Relaxed structures: R-3m CuAlO2(01-12) on I4/mmm Ba2ZrO4(001)

2 cells of CuAlO2(01-12) on 2 of Ba2ZrO4(001), with [01-1-1] along [1-10]; the film is strained by +4.3% and +0.6% in the plane and −1.2% along its normal. The learned potential PET-MAD placed the film on the substrate, for up to three pairs of terminations. DFT then relaxed up to 6 Å on each side of the interface, with the rest of the substrate held and the rest of the film rigid, and the same atoms of each slab alone.

The strained slab of R-3m CuAlO2(01-12) alone (16 Al, 16 Cu and 32 O atoms), relaxed in r2SCAN+rVV10:
64
Lattice="4.1816 4.1816 0 -4.1816 4.1816 0 0 0 30.24" pbc="T T F"
O -0.076 2.009 6.529
O -2.167 4.1 6.528
Cu 1.193 3.278 7.015
Cu -0.898 5.369 7.015
Al -1.795 2.381 7.066
Al -3.885 4.472 7.066
O 2.496 4.581 7.395
O 0.405 6.672 7.395
O -1.648 2.529 8.878
O -3.738 4.619 8.877
Cu -0.374 3.802 9.342
Al 2.749 4.834 9.294
Cu -2.465 5.893 9.342
Al 0.658 6.925 9.294
O 0.897 5.074 9.785
O -1.194 7.164 9.785
O 3.059 5.144 11.13
O 0.969 7.235 11.13
Cu 0.154 2.24 11.627
Cu -1.937 4.33 11.627
Al 1.199 5.376 11.627
Al -0.892 7.467 11.627
O 1.426 3.521 12.136
O -0.665 5.611 12.136
O 1.531 5.702 13.446
O -0.559 7.793 13.446
Cu -1.377 2.799 13.955
Al 1.759 3.845 13.955
Cu -3.468 4.89 13.955
Al -0.332 5.936 13.955
O 1.985 1.99 14.464
O -0.106 4.08 14.464
O 2.091 4.171 15.774
O 0 6.262 15.774
Cu -0.818 1.268 16.284
Cu -2.909 3.359 16.284
Al 0.227 4.405 16.283
Al -1.863 6.495 16.283
O 0.454 2.549 16.792
O -1.637 4.64 16.792
O 0.56 4.731 18.102
O -1.531 6.822 18.102
Al 0.787 2.874 18.611
Al -1.304 4.964 18.611
Cu 1.833 6.01 18.612
Cu -0.258 8.101 18.612
O -1.073 3.105 19.106
O -3.164 5.196 19.106
O 1.088 3.175 20.452
O -1.003 5.266 20.452
Al -0.767 3.413 20.946
Cu 2.358 4.442 20.906
Al -2.858 5.503 20.946
Cu 0.267 6.533 20.906
O -0.551 1.537 21.362
O -2.642 3.628 21.362
O -0.516 3.663 22.847
O -2.607 5.753 22.847
Al -0.405 1.683 23.183
Al -2.496 3.774 23.183
Cu 0.786 4.962 23.244
Cu -1.305 7.052 23.244
O 2.056 6.234 23.718
O -0.035 8.325 23.718
